Relaxed point defects in Si2P3H (Cc)

Each is one defect in a periodic cell, named by the atoms that it adds and removes. Nearby atoms may have rearranged, and its site needn't be the most stable one. Unless it was free, the lattice is the bulk crystal's, which may come from another functional.

One interstitial Si atom (H8P24Si17, charge -4), loosely relaxed in r2SCAN:
49
Lattice="3.6857 -6.4113 -5.9167 3.6857 6.4113 -5.9167 7.5026 0 5.9982" pbc="T T T"
H 7.555 0.234 -10.774
P 7.399 0.28 -9.359
Si 9.513 -0.265 -8.837
H 5.628 -0.443 -7.695
P 7.429 2.651 -6.764
P 9.36 -0.467 -6.595
P 5.507 -0.46 -6.273
Si 5.496 -2.674 -5.969
Si 5.486 3.501 -6.049
Si 11.251 0.525 -5.888
Si 7.509 0.571 -5.833
H 9.279 -2.54 -4.916
H 3.318 0.372 -4.856
H 9.13 3.739 -4.914
Si 5.556 2.537 -3.963
P 7.561 -5.442 -3.76
P 6.735 4.391 -3.774
P 5.533 -2.676 -3.713
P 11.47 0.481 -3.655
P 7.626 0.55 -3.601
P 9.26 -2.617 -3.501
P 3.144 0.222 -3.452
P 9.187 3.718 -3.5
Si 11.169 -3.771 -3.17
Si 5.368 -0.386 -3.23
Si 11.237 2.68 -3.21
Si 3.767 -3.915 -3.093
Si 3.462 2.406 -3.073
Si 9.516 -0.486 -2.99
H 7.502 -3.908 -1.957
H 7.308 2.598 -1.975
H 1.643 -0.54 -1.86
P 11.168 2.555 -0.986
P 11.224 -3.775 -0.878
P 5.491 -0.512 -0.911
P 3.627 2.644 -0.829
P 9.379 5.889 -0.802
P 9.425 -0.504 -0.724
P 7.427 -3.726 -0.55
P 7.344 2.668 -0.57
P 1.726 -0.682 -0.441
Si 9.338 3.64 -0.277
Si 9.393 -2.711 -0.152
Si 7.415 0.467 -0.162
Si 3.648 0.478 -0.059
P 9.336 3.671 2.036
P 9.477 -2.817 2.103
P 7.467 0.424 2.142
Si 5.509 -0.474 2.834

One interstitial Si atom (H8P24Si17, charge +1, atomic moments summing to 0.3 μB), loosely relaxed in r2SCAN:
49
Lattice="3.6857 -6.4113 -5.9167 3.6857 6.4113 -5.9167 7.5026 0 5.9982" pbc="T T T"
Si 7.305 0.15 -11.639
P 7.266 0.399 -9.44
Si 9.226 -0.572 -8.918
H 5.697 -0.592 -7.803
P 7.378 -3.739 -6.599
P 9.261 -0.548 -6.648
P 7.438 2.696 -6.614
P 5.528 -0.441 -6.408
Si 5.584 -2.604 -5.85
Si 7.454 0.536 -5.895
Si 5.513 3.585 -5.868
Si 11.052 0.55 -5.845
H 9.409 -2.34 -4.973
H 3.78 0.496 -4.858
P 5.575 -2.741 -3.596
P 9.18 -2.675 -3.613
P 7.449 0.538 -3.634
P 11.164 0.473 -3.591
P 5.549 3.634 -3.603
P 3.608 0.417 -3.454
P 9.263 3.681 -3.52
Si 3.674 -3.812 -2.987
Si 11.117 -3.677 -3.048
Si 9.269 -0.567 -2.857
Si 5.587 -0.534 -2.944
Si 3.644 2.592 -2.95
Si 11.184 2.654 -2.947
H 7.835 -3.964 -1.969
H 1.759 -0.568 -1.931
H 7.686 2.392 -1.934
P 11.195 -2.746 -1.046
P 5.622 -0.563 -0.67
P 11.194 2.563 -0.683
P 9.187 5.759 -0.66
P 7.444 -3.741 -0.626
P 9.276 -0.449 -0.581
P 7.353 2.703 -0.591
P 1.92 -0.645 -0.525
H 11.117 -4.926 -0.391
Si 3.794 0.524 -0.004
Si 9.328 3.552 0.024
Si 9.267 -2.624 0.062
Si 7.405 0.578 0.088
H 5.857 -2.553 1.018
P 9.356 3.723 2.248
P 9.357 -2.687 2.312
P 3.729 0.506 2.251
P 7.502 0.516 2.372
Si 5.6 -0.559 2.949

One interstitial Si atom (H8P24Si17, charge +3, atomic moments summing to 0.3 μB), loosely relaxed in r2SCAN:
49
Lattice="3.6857 -6.4113 -5.9167 3.6857 6.4113 -5.9167 7.5026 0 5.9982" pbc="T T T"
P 7.377 0.503 -9.492
Si 9.332 -0.454 -8.909
H 5.687 -0.445 -7.971
P 7.414 -3.7 -6.645
P 5.733 -0.468 -6.555
P 9.415 -0.51 -6.645
P 7.506 2.782 -6.629
Si 7.624 0.635 -5.956
Si 5.527 -2.678 -5.94
Si 11.275 0.553 -5.905
Si 5.639 3.775 -5.873
H 3.948 -5.745 -4.958
H 9.556 -2.458 -4.95
P 3.864 0.704 -3.821
P 5.614 -2.701 -3.68
P 13.011 -2.578 -3.664
P 7.479 0.628 -3.704
P 9.252 -2.651 -3.578
P 11.283 0.518 -3.617
P 5.635 3.741 -3.614
P 9.278 3.733 -3.603
H 2.604 0.149 -3.453
Si 5.662 -0.543 -3.054
Si 11.211 2.715 -3.067
Si 3.729 -3.752 -2.983
Si 11.168 -3.676 -2.986
Si 9.335 -0.487 -3.032
Si 3.677 2.829 -2.993
H 7.836 -3.939 -1.993
H 2.105 -0.83 -2.009
H 7.776 2.545 -2.015
P 5.572 -0.53 -0.797
P 11.223 -3.727 -0.722
P 1.759 -0.509 -0.676
P 9.216 -0.468 -0.718
P 11.237 2.72 -0.744
P 7.39 2.78 -0.671
P 9.471 5.904 -0.703
P 7.482 -3.705 -0.641
Si 3.7 0.499 -0.078
Si 11.231 0.51 -0.067
Si 9.389 -2.71 0.015
Si 7.331 0.658 -0.003
Si 9.287 3.741 0.007
H 5.933 -2.471 0.952
P 3.799 0.587 2.182
P 7.501 0.556 2.247
P 9.418 -2.634 2.261
Si 5.625 -0.526 2.939

One interstitial Si atom (H8P24Si17, charge -1, atomic moments summing to 0.3 μB), loosely relaxed in r2SCAN:
49
Lattice="3.6857 -6.4113 -5.9167 3.6857 6.4113 -5.9167 7.5026 0 5.9982" pbc="T T T"
H 7.559 0.588 -10.823
P 7.375 0.507 -9.417
Si 9.32 -0.507 -8.933
H 5.331 -0.291 -7.664
P 9.405 -0.526 -6.662
P 7.545 2.779 -6.659
P 5.71 -0.6 -6.326
Si 5.531 -2.834 -5.953
Si 11.219 0.548 -5.882
Si 7.617 0.62 -5.938
Si 5.606 3.7 -5.939
H 9.55 -2.6 -4.922
Si 5.011 0.961 -4.829
P 3.016 0.787 -3.921
P 5.682 -2.787 -3.698
P 7.752 0.497 -3.68
P 5.57 3.698 -3.685
P 12.917 -2.46 -3.632
P 11.351 0.55 -3.613
P 9.212 3.697 -3.568
P 9.278 -2.741 -3.537
Si 5.845 -0.542 -3.179
Si 11.183 -3.776 -2.992
Si 3.76 -3.725 -2.992
Si 11.176 2.732 -3.02
Si 3.559 2.797 -3.023
Si 9.52 -0.61 -2.938
H 2.121 -0.718 -2.069
H 7.693 2.545 -1.978
H 7.612 -3.906 -1.949
P 5.666 -0.533 -0.9
P 3.792 2.711 -0.764
P 11.213 2.711 -0.756
P 11.174 -3.886 -0.733
P 9.415 -0.581 -0.676
P 1.878 -0.545 -0.683
P 9.376 5.888 -0.715
P 7.419 -3.72 -0.558
P 7.427 2.666 -0.592
Si 3.801 0.489 -0.167
Si 9.37 -2.752 -0.026
Si 7.488 0.495 -0.048
Si 9.326 3.732 -0.002
H 5.712 -2.562 0.954
H 9.786 1.459 1.08
P 3.792 0.518 2.113
P 9.399 -2.667 2.227
P 7.475 0.448 2.23
Si 5.578 -0.561 2.923

One interstitial P atom (H8P25Si16, charge +1), loosely relaxed in r2SCAN:
49
Lattice="3.6857 -6.4113 -5.9167 3.6857 6.4113 -5.9167 7.5026 0 5.9982" pbc="T T T"
H 7.34 0.472 -10.77
P 7.307 0.445 -9.345
Si 9.297 -0.529 -8.948
H 5.085 -0.151 -7.533
P 7.439 -3.682 -6.665
P 9.403 -0.567 -6.677
P 7.466 2.739 -6.617
P 5.646 -0.563 -6.287
Si 5.503 -2.834 -5.911
Si 7.638 0.576 -5.946
Si 11.215 0.561 -5.908
Si 5.554 3.755 -5.927
H 9.718 -2.511 -4.966
P 4.961 0.757 -4.674
P 2.968 0.726 -3.89
P 5.643 -2.847 -3.663
P 7.743 0.487 -3.677
P 5.538 3.677 -3.66
P 9.28 3.722 -3.675
P 9.311 -2.708 -3.621
P 12.937 -2.453 -3.621
P 11.354 0.569 -3.63
Si 5.891 -0.63 -3.136
Si 3.695 -3.773 -2.966
Si 11.194 -3.742 -3.002
Si 9.534 -0.6 -2.95
Si 3.532 2.781 -3.008
Si 11.2 2.755 -2.999
H 7.85 -4.008 -2.006
H 2.017 -0.731 -2.043
H 7.885 2.533 -2.032
P 5.636 -0.506 -0.889
P 11.187 -3.842 -0.723
P 7.448 -3.727 -0.678
P 9.4 -0.57 -0.691
P 1.818 -0.501 -0.659
P 7.482 2.701 -0.684
P 11.217 2.724 -0.736
P 9.386 5.923 -0.73
Si 3.758 0.505 -0.16
Si 7.483 0.54 -0.076
Si 9.357 -2.739 -0.025
Si 9.347 3.77 -0.001
H 5.978 -2.428 0.905
H 9.938 1.417 1.009
P 3.77 0.507 2.111
P 9.407 -2.645 2.236
P 7.464 0.484 2.205
Si 5.582 -0.557 2.91

One interstitial P atom (H8P25Si16, charge +3), loosely relaxed in r2SCAN:
49
Lattice="3.6857 -6.4113 -5.9167 3.6857 6.4113 -5.9167 7.5026 0 5.9982" pbc="T T T"
P 7.333 0.507 -9.627
Si 9.267 -0.508 -8.868
H 5.902 -0.595 -7.92
P 7.509 -3.666 -6.578
P 9.202 -0.535 -6.598
P 5.51 -0.41 -6.565
P 7.411 2.8 -6.564
H 13.877 0.007 -6.17
Si 5.66 -2.553 -5.884
Si 7.399 0.597 -5.885
Si 5.469 3.828 -5.884
Si 10.978 0.578 -5.777
P 4.806 -5.282 -5.432
H 3.798 0.567 -4.987
H 9.519 3.775 -4.886
H 9.597 -2.569 -4.849
P 7.438 -5.826 -3.655
P 5.59 -2.74 -3.623
P 12.989 -2.676 -3.581
P 7.474 0.534 -3.615
P 3.888 0.612 -3.576
P 5.594 3.725 -3.62
P 9.234 -2.755 -3.492
P 11.177 0.474 -3.533
P 9.205 3.623 -3.513
H 2.725 -0.056 -3.143
Si 11.154 -3.813 -2.944
Si 3.656 -3.747 -2.909
Si 5.699 -0.617 -2.896
Si 9.294 -0.6 -2.858
Si 11.147 2.67 -2.878
Si 3.682 2.777 -2.907
H 7.766 -3.981 -1.921
H 7.758 2.375 -1.904
P 1.895 -0.451 -0.82
P 9.036 5.719 -0.702
P 7.396 -3.732 -0.574
P 11.273 -3.651 -0.627
P 5.613 -0.61 -0.643
P 9.36 -0.576 -0.575
P 7.396 2.614 -0.553
P 11.212 2.628 -0.614
Si 3.779 0.545 -0.008
Si 9.263 -2.74 0.136
Si 7.445 0.47 0.109
Si 9.319 3.547 0.096
P 9.323 -2.649 2.375
P 7.496 0.4 2.394
Si 5.541 -0.618 2.912

One interstitial P atom (H8P25Si16, charge +5), loosely relaxed in r2SCAN:
49
Lattice="3.6857 -6.4113 -5.9167 3.6857 6.4113 -5.9167 7.5026 0 5.9982" pbc="T T T"
P 8.024 0.831 -9.818
Si 9.582 -0.499 -8.798
H 5.929 -0.753 -8.053
P 5.492 -0.476 -6.727
P 7.528 2.586 -6.653
P 7.302 -3.693 -6.614
P 9.375 -0.674 -6.595
Si 5.571 3.425 -6.063
Si 5.402 -2.621 -5.955
Si 7.444 0.384 -6.013
Si 11.086 0.58 -5.815
P 3.729 5.504 -5.174
H 9.407 -2.623 -4.934
H 3.564 0.434 -4.882
H 5.224 -5.005 -4.821
P 5.119 3.954 -3.873
P 7.437 0.595 -3.761
P 12.91 -2.659 -3.705
P 5.539 -2.615 -3.682
P 9.091 -2.752 -3.556
P 11.179 0.426 -3.575
P 3.566 0.433 -3.461
P 9.192 3.7 -3.515
Si 3.6 -3.555 -2.982
Si 5.586 -0.437 -3.004
Si 11.035 -3.69 -2.936
Si 9.217 -0.571 -2.948
Si 3.482 2.605 -2.947
Si 11.104 2.626 -2.938
H 7.6 2.326 -2.035
H 7.637 -3.92 -1.945
H 1.368 -0.407 -1.891
P 11.084 -3.786 -0.668
P 5.56 -0.61 -0.74
P 9.295 -0.498 -0.675
P 11.11 2.485 -0.68
P 7.265 2.611 -0.682
P 7.314 -3.703 -0.581
P 1.858 -0.757 -0.591
P 9.245 5.783 -0.641
Si 9.24 -2.688 0.026
Si 7.395 0.492 0.042
Si 3.777 0.554 -0.03
Si 9.196 3.537 -0.03
H 5.818 -2.526 1.028
P 9.223 -2.616 2.292
P 7.623 0.532 2.326
P 3.96 0.596 2.251
Si 5.767 -0.559 2.968

One interstitial P atom (H8P25Si16, charge -1), loosely relaxed in r2SCAN:
49
Lattice="3.6857 -6.4113 -5.9167 3.6857 6.4113 -5.9167 7.5026 0 5.9982" pbc="T T T"
P 7.318 1.128 -10.257
Si 9.561 -0.891 -8.829
P 7.478 -0.287 -8.733
H 5.111 -0.591 -7.781
P 7.426 2.679 -6.764
P 7.395 -3.715 -6.618
P 9.5 -0.72 -6.562
Si 7.473 0.39 -6.485
P 5.356 -0.47 -6.391
Si 5.506 -2.629 -5.945
Si 11.213 0.518 -5.889
Si 5.588 3.659 -5.918
H 9.534 -2.419 -4.967
H 3.696 0.61 -4.902
H 13.406 1.089 -4.447
P 7.489 0.491 -3.98
P 5.569 -2.635 -3.669
P 5.72 3.369 -3.675
P 9.267 -2.648 -3.588
P 11.169 0.558 -3.631
P 9.254 3.741 -3.59
P 3.612 0.473 -3.499
Si 3.57 -3.455 -3.085
Si 5.653 -0.431 -3.09
Si 11.174 -3.657 -3.02
Si 9.227 -0.492 -3.006
Si 3.687 2.635 -2.982
Si 11.19 2.756 -2.999
H 7.743 -3.959 -2.007
H 7.811 2.372 -2.008
H 2.027 -0.778 -1.928
P 11.17 -3.682 -0.759
P 5.631 -0.513 -0.804
P 9.296 -0.474 -0.729
P 11.232 2.64 -0.733
P 7.454 2.682 -0.67
P 9.414 5.87 -0.687
P 7.425 -3.754 -0.646
P 1.805 -0.568 -0.543
Si 9.294 -2.633 -0.069
Si 3.747 0.482 -0.065
Si 7.435 0.564 0.018
Si 9.371 3.682 -0.036
H 5.89 -2.479 0.96
P 9.221 -2.38 2.189
P 3.777 0.481 2.211
P 9.371 3.761 2.221
P 7.509 0.574 2.285
Si 5.645 -0.525 2.958

One interstitial P atom (H8P25Si16, charge -3), loosely relaxed in r2SCAN:
49
Lattice="3.6857 -6.4113 -5.9167 3.6857 6.4113 -5.9167 7.5026 0 5.9982" pbc="T T T"
P 7.356 0.509 -9.455
Si 9.18 -0.568 -8.663
H 5.651 -0.616 -7.909
P 7.395 2.699 -6.616
P 9.14 -0.676 -6.453
P 5.407 -0.546 -6.515
Si 5.479 -2.724 -5.99
Si 7.346 0.508 -5.951
Si 11.174 0.362 -5.913
Si 5.573 3.895 -5.855
H 3.684 0.805 -5.024
H 4.184 -5.757 -4.852
H 9.406 -2.656 -4.942
P 5.554 -2.678 -3.741
P 7.429 0.624 -3.733
P 9.331 3.866 -3.658
P 3.533 0.486 -3.643
P 11.206 0.472 -3.619
P 5.442 3.72 -3.62
P 9.213 -2.712 -3.541
Si 5.558 -0.464 -3.215
P 7.367 -5.852 -3.143
Si 3.694 -3.731 -2.965
Si 11.154 -3.713 -3.045
Si 9.288 -0.538 -3
Si 3.589 2.618 -2.973
Si 11.181 2.679 -2.965
H 7.874 2.562 -2.046
H 7.537 -3.815 -1.91
P 5.565 -0.516 -1.015
P 1.436 -0.564 -0.913
P 11.167 -3.792 -0.778
P 9.325 -0.563 -0.721
Si 3.49 0.345 -0.726
P 3.644 2.576 -0.731
P 11.311 2.606 -0.699
P 7.534 2.694 -0.675
P 7.42 -3.845 -0.496
P 9.574 5.853 -0.498
Si 9.312 -2.751 -0.055
Si 7.402 0.516 -0.115
Si 9.462 3.656 -0.018
H 6.26 -2.179 1.048
P 3.748 -0.793 1.119
P 9.365 -2.727 2.194
P 7.418 0.551 2.169
P 9.334 3.75 2.234
Si 5.646 -0.494 3.176
H 8.784 -0.999 3.75

One interstitial P atom (H8P25Si16, charge +2, atomic moments summing to 0.4 μB), loosely relaxed in r2SCAN:
49
Lattice="3.6857 -6.4113 -5.9167 3.6857 6.4113 -5.9167 7.5026 0 5.9982" pbc="T T T"
P 7.371 0.443 -9.595
Si 9.294 -0.522 -8.856
H 5.877 -0.632 -7.913
P 7.447 -3.727 -6.583
P 9.29 -0.567 -6.583
P 7.415 2.703 -6.589
P 5.532 -0.47 -6.546
H 13.963 0.058 -6.161
Si 5.588 -2.627 -5.895
Si 7.44 0.517 -5.907
Si 5.515 3.735 -5.863
Si 11.037 0.608 -5.779
P 4.807 -5.445 -5.468
H 3.782 0.541 -4.986
H 9.487 -2.482 -4.847
P 7.462 -5.856 -3.654
P 5.577 -2.77 -3.632
P 12.996 -2.667 -3.593
P 7.442 0.541 -3.634
P 3.891 0.614 -3.584
P 5.606 3.698 -3.595
P 9.215 -2.689 -3.471
P 11.188 0.484 -3.533
P 9.23 3.652 -3.486
H 2.719 -0.074 -3.129
Si 3.654 -3.798 -2.941
Si 11.125 -3.738 -2.929
Si 5.685 -0.639 -2.899
Si 11.174 2.681 -2.889
Si 3.676 2.772 -2.908
Si 9.282 -0.54 -2.846
H 7.693 -3.949 -1.92
H 7.699 2.474 -1.89
P 1.942 -0.604 -0.825
P 11.163 -3.597 -0.662
P 9.119 5.756 -0.677
P 7.37 -3.693 -0.565
P 5.635 -0.588 -0.643
P 9.334 -0.475 -0.566
P 11.22 2.602 -0.624
P 7.377 2.7 -0.527
Si 3.742 0.484 0.002
Si 9.25 -2.649 0.077
Si 7.43 0.549 0.104
Si 9.346 3.57 0.089
H 5.822 -2.608 1.049
P 9.343 -2.656 2.336
P 7.519 0.47 2.384
Si 5.595 -0.587 2.936

One interstitial P atom (H8P25Si16, charge +4, atomic moments summing to 0.5 μB), loosely relaxed in r2SCAN:
49
Lattice="3.6857 -6.4113 -5.9167 3.6857 6.4113 -5.9167 7.5026 0 5.9982" pbc="T T T"
P 8.014 0.835 -9.819
Si 9.562 -0.49 -8.803
H 5.892 -0.756 -8.032
P 5.485 -0.477 -6.699
P 7.502 2.585 -6.661
P 7.302 -3.699 -6.613
P 9.363 -0.658 -6.599
Si 5.556 3.44 -6.056
Si 5.415 -2.61 -5.951
Si 7.439 0.387 -6.01
Si 11.092 0.577 -5.827
P 3.718 5.483 -5.14
H 9.427 -2.614 -4.936
H 3.57 0.444 -4.878
H 5.212 -5.002 -4.82
P 7.434 0.578 -3.756
P 5.195 3.916 -3.837
P 12.929 -2.668 -3.699
P 5.523 -2.628 -3.675
P 9.12 -2.751 -3.558
P 11.177 0.431 -3.588
P 3.571 0.435 -3.457
P 9.195 3.699 -3.532
Si 3.58 -3.572 -2.988
Si 9.224 -0.576 -2.958
Si 5.581 -0.449 -3.003
Si 3.507 2.603 -2.952
Si 11.095 2.616 -2.953
Si 11.056 -3.699 -2.94
H 7.65 -3.933 -1.954
H 7.611 2.33 -2.025
H 1.35 -0.401 -1.868
P 11.102 -3.765 -0.676
P 5.562 -0.593 -0.739
P 9.289 -0.504 -0.683
P 11.101 2.507 -0.691
P 7.277 2.62 -0.676
P 9.25 5.801 -0.652
P 7.327 -3.711 -0.592
P 1.844 -0.749 -0.568
Si 9.245 -2.686 0.007
Si 7.402 0.504 0.04
Si 3.77 0.552 -0.031
Si 9.205 3.563 -0.03
H 5.822 -2.52 1.012
P 3.947 0.587 2.247
P 9.213 -2.629 2.277
P 7.603 0.522 2.323
Si 5.747 -0.569 2.964

One interstitial H atom (H9P24Si16, charge +1), loosely relaxed in r2SCAN:
49
Lattice="3.6857 -6.4113 -5.9167 3.6857 6.4113 -5.9167 7.5026 0 5.9982" pbc="T T T"
P 7.231 0.534 -9.552
Si 9.079 -0.552 -8.91
H 5.722 -0.736 -7.952
P 9.219 -0.534 -6.668
P 7.357 -3.715 -6.621
P 5.435 -0.52 -6.583
P 12.961 -0.51 -6.562
P 7.357 2.697 -6.619
Si 7.347 0.506 -5.981
Si 5.452 -2.667 -5.947
Si 11.061 0.553 -5.916
Si 5.456 3.729 -5.945
H 3.896 -5.678 -4.994
H 9.6 -2.437 -4.978
H 3.869 0.7 -4.99
P 5.501 -2.713 -3.675
P 7.374 0.553 -3.723
P 5.515 3.695 -3.667
P 9.227 -2.671 -3.632
P 3.596 0.492 -3.616
P 11.084 0.526 -3.642
P 9.219 3.749 -3.63
H 7.274 -4.735 -3.466
Si 3.604 -3.739 -2.975
Si 11.128 -3.673 -2.972
Si 5.529 -0.516 -3.04
Si 9.201 -0.533 -2.952
Si 3.625 2.64 -2.983
Si 11.117 2.711 -2.972
H 1.96 -0.799 -2.058
H 7.826 -3.88 -1.974
H 7.747 2.468 -2.015
P 5.555 -0.555 -0.781
P 11.131 -3.754 -0.714
P 1.715 -0.542 -0.686
P 9.261 -0.503 -0.678
P 11.131 2.642 -0.71
P 7.363 2.703 -0.672
P 7.374 -3.71 -0.646
Si 3.657 0.481 -0.211
Si 9.281 -2.69 -0.007
Si 7.375 0.562 -0.013
Si 9.275 3.693 -0.015
H 5.937 -2.393 0.955
P 3.674 0.296 2.091
P 9.288 -2.64 2.25
P 9.315 3.758 2.246
P 7.437 0.557 2.267
Si 5.636 -0.551 3.015

One interstitial H atom (H9P24Si16, charge -1), loosely relaxed in r2SCAN:
49
Lattice="3.6857 -6.4113 -5.9167 3.6857 6.4113 -5.9167 7.5026 0 5.9982" pbc="T T T"
P 7.257 0.544 -9.713
Si 8.852 -0.793 -8.801
H 7.679 -1.513 -8.094
H 5.765 -0.596 -7.967
P 7.397 2.679 -6.691
P 5.494 -0.471 -6.582
P 9.316 -0.499 -6.614
P 12.983 -0.503 -6.623
Si 5.542 -2.64 -5.995
Si 7.43 0.504 -5.967
Si 5.51 3.712 -6.008
Si 11.13 0.58 -5.886
H 4.111 -5.578 -5.056
H 9.519 -2.412 -4.969
H 3.929 0.641 -5.01
P 5.557 3.572 -3.773
P 5.55 -2.702 -3.71
P 7.383 0.553 -3.705
P 9.223 -2.651 -3.605
P 3.581 0.455 -3.648
P 11.133 0.542 -3.618
P 9.234 3.748 -3.605
Si 3.655 -3.772 -3.044
Si 11.135 -3.682 -3.021
Si 5.517 -0.515 -3.033
Si 9.233 -0.508 -2.954
Si 3.658 2.609 -3.031
Si 11.146 2.731 -3.012
H 2.106 -0.752 -2.067
H 7.727 -3.977 -2.016
H 7.661 2.51 -2.019
P 11.189 -3.685 -0.762
P 5.544 -0.536 -0.768
P 3.708 2.644 -0.752
P 11.159 2.66 -0.755
P 7.42 -3.708 -0.659
P 1.781 -0.55 -0.703
P 9.28 -0.471 -0.684
P 7.37 2.707 -0.648
Si 9.316 -2.667 -0.056
Si 9.299 3.715 -0.06
Si 3.666 0.467 -0.012
Si 7.37 0.557 -0.011
H 5.838 -2.451 0.941
P 9.333 -2.645 2.206
P 3.53 0.393 2.222
P 9.34 3.727 2.203
P 7.374 0.531 2.263
Si 5.451 -0.503 2.935

Si in place of one P atom (H8P23Si17, charge +1), loosely relaxed in r2SCAN:
48
Lattice="3.6857 -6.4113 -5.9167 3.6857 6.4113 -5.9167 7.5026 0 5.9982" pbc="T T T"
H 6.575 -0.246 -10.192
Si 7.831 0.5 -10.14
Si 9.393 -0.674 -8.914
H 5.879 -0.648 -8.029
P 7.393 2.745 -6.798
P 9.274 -0.537 -6.668
P 5.496 -0.407 -6.684
P 7.415 -3.615 -6.648
Si 5.529 -2.544 -5.991
Si 7.416 0.568 -6.046
Si 5.474 3.731 -5.955
Si 11.121 0.553 -5.927
H 9.654 -2.463 -4.972
H 3.615 0.512 -4.884
P 7.443 0.585 -3.776
P 5.602 -2.619 -3.727
P 11.175 0.501 -3.657
P 5.628 3.546 -3.684
P 9.264 -2.685 -3.628
P 9.281 3.714 -3.625
P 3.564 0.45 -3.467
Si 3.715 -3.73 -3.2
Si 11.165 -3.699 -2.965
Si 9.254 -0.531 -3.001
Si 5.572 -0.447 -3.047
Si 3.665 2.633 -3.004
Si 11.179 2.683 -2.998
H 7.797 -3.972 -2.037
H 7.781 2.381 -2.009
H 1.159 -0.027 -1.485
P 5.55 -0.512 -0.769
P 7.411 -3.723 -0.696
P 11.192 -3.683 -0.686
P 9.282 -0.497 -0.725
P 7.393 2.677 -0.679
P 11.168 2.664 -0.724
P 9.296 5.867 -0.709
P 1.693 -0.339 -0.204
Si 9.286 -2.669 -0.04
Si 7.411 0.547 0.013
Si 3.763 0.644 -0.019
Si 9.292 3.689 -0.031
H 5.918 -2.493 0.926
P 9.343 -2.629 2.226
P 3.818 0.495 2.24
P 9.344 3.729 2.231
P 7.524 0.526 2.29
Si 5.655 -0.561 2.948

Si in place of one H atom (H7P24Si17, charge +1), loosely relaxed in r2SCAN:
48
Lattice="3.6857 -6.4113 -5.9167 3.6857 6.4113 -5.9167 7.5026 0 5.9982" pbc="T T T"
P 7.235 0.494 -9.606
Si 9.182 -0.506 -8.923
H 5.814 -0.61 -7.958
P 7.435 -3.662 -6.681
P 9.217 -0.551 -6.656
P 5.474 -0.453 -6.589
P 12.952 -0.54 -6.59
P 7.385 2.743 -6.603
Si 5.581 -2.612 -5.912
Si 7.383 0.535 -5.944
Si 11.066 0.504 -5.885
Si 5.428 3.683 -5.94
Si 4.762 -5.191 -5.389
H 3.889 0.609 -4.952
H 9.46 -2.548 -4.925
P 7.37 -5.852 -3.727
P 5.542 -2.705 -3.66
P 7.395 0.534 -3.681
P 5.515 3.72 -3.676
P 9.173 -2.747 -3.552
P 3.599 0.487 -3.571
P 11.122 0.457 -3.614
P 9.19 3.67 -3.567
Si 3.624 -3.769 -2.955
Si 11.115 -3.776 -3.042
Si 9.22 -0.586 -2.953
Si 5.531 -0.511 -2.982
Si 11.108 2.648 -2.962
Si 3.638 2.65 -3.015
H 7.701 -3.968 -1.966
H 1.634 -0.392 -2.03
H 7.665 2.437 -1.974
P 11.194 -3.646 -0.733
P 5.595 -0.575 -0.722
P 9.312 -0.576 -0.674
P 11.119 2.604 -0.695
P 7.345 -3.764 -0.61
P 1.882 -0.53 -0.637
P 7.387 2.642 -0.601
Si 3.783 0.588 -0.065
Si 9.219 -2.736 0.046
Si 7.428 0.491 0.027
Si 9.279 3.691 -0.004
H 5.835 -2.525 0.989
P 9.285 -2.68 2.298
P 7.405 0.439 2.304
P 9.289 3.737 2.26
Si 5.49 -0.596 2.973

Si in place of one H atom (H7P24Si17, charge +3), relaxed in r2SCAN:
48
Lattice="3.6857 -6.4113 -5.9167 3.6857 6.4113 -5.9167 7.5026 0 5.9982" pbc="T T T"
P 7.34 0.531 -9.594
Si 9.27 -0.508 -8.98
H 5.852 -0.758 -7.947
P 9.286 -0.54 -6.705
P 7.393 2.698 -6.658
P 7.455 -3.658 -6.626
P 5.483 -0.51 -6.601
P 12.954 -0.523 -6.614
Si 7.411 0.498 -5.959
Si 5.609 -2.628 -5.864
Si 11.041 0.635 -5.863
Si 5.476 3.657 -5.919
H 3.877 0.638 -4.952
H 9.555 -2.487 -4.93
P 7.442 -5.809 -3.677
P 7.442 0.567 -3.7
P 5.587 3.706 -3.661
P 5.581 -2.698 -3.612
P 9.219 -2.702 -3.57
P 13.042 -2.65 -3.622
P 3.642 0.496 -3.563
P 11.161 0.51 -3.615
P 9.207 3.711 -3.546
Si 3.646 -3.719 -3.023
Si 11.153 -3.722 -3.042
Si 5.584 -0.487 -3.002
Si 9.259 -0.547 -2.953
Si 3.693 2.655 -2.982
Si 11.136 2.695 -2.968
H 1.838 -0.512 -2.063
H 7.719 -3.891 -1.983
H 7.77 2.482 -1.975
P 11.185 -3.667 -0.715
P 5.588 -0.54 -0.731
P 9.348 -0.504 -0.677
P 11.171 2.611 -0.703
P 7.349 -3.662 -0.633
P 1.876 -0.542 -0.647
P 7.406 2.719 -0.625
Si 9.225 -2.662 0.047
Si 3.799 0.621 -0.014
Si 7.45 0.554 0.009
Si 11.17 -5.83 0.1
Si 9.349 3.639 0.054
H 5.799 -2.503 0.993
P 9.304 -2.622 2.291
P 7.523 0.501 2.289
Si 5.61 -0.53 2.891
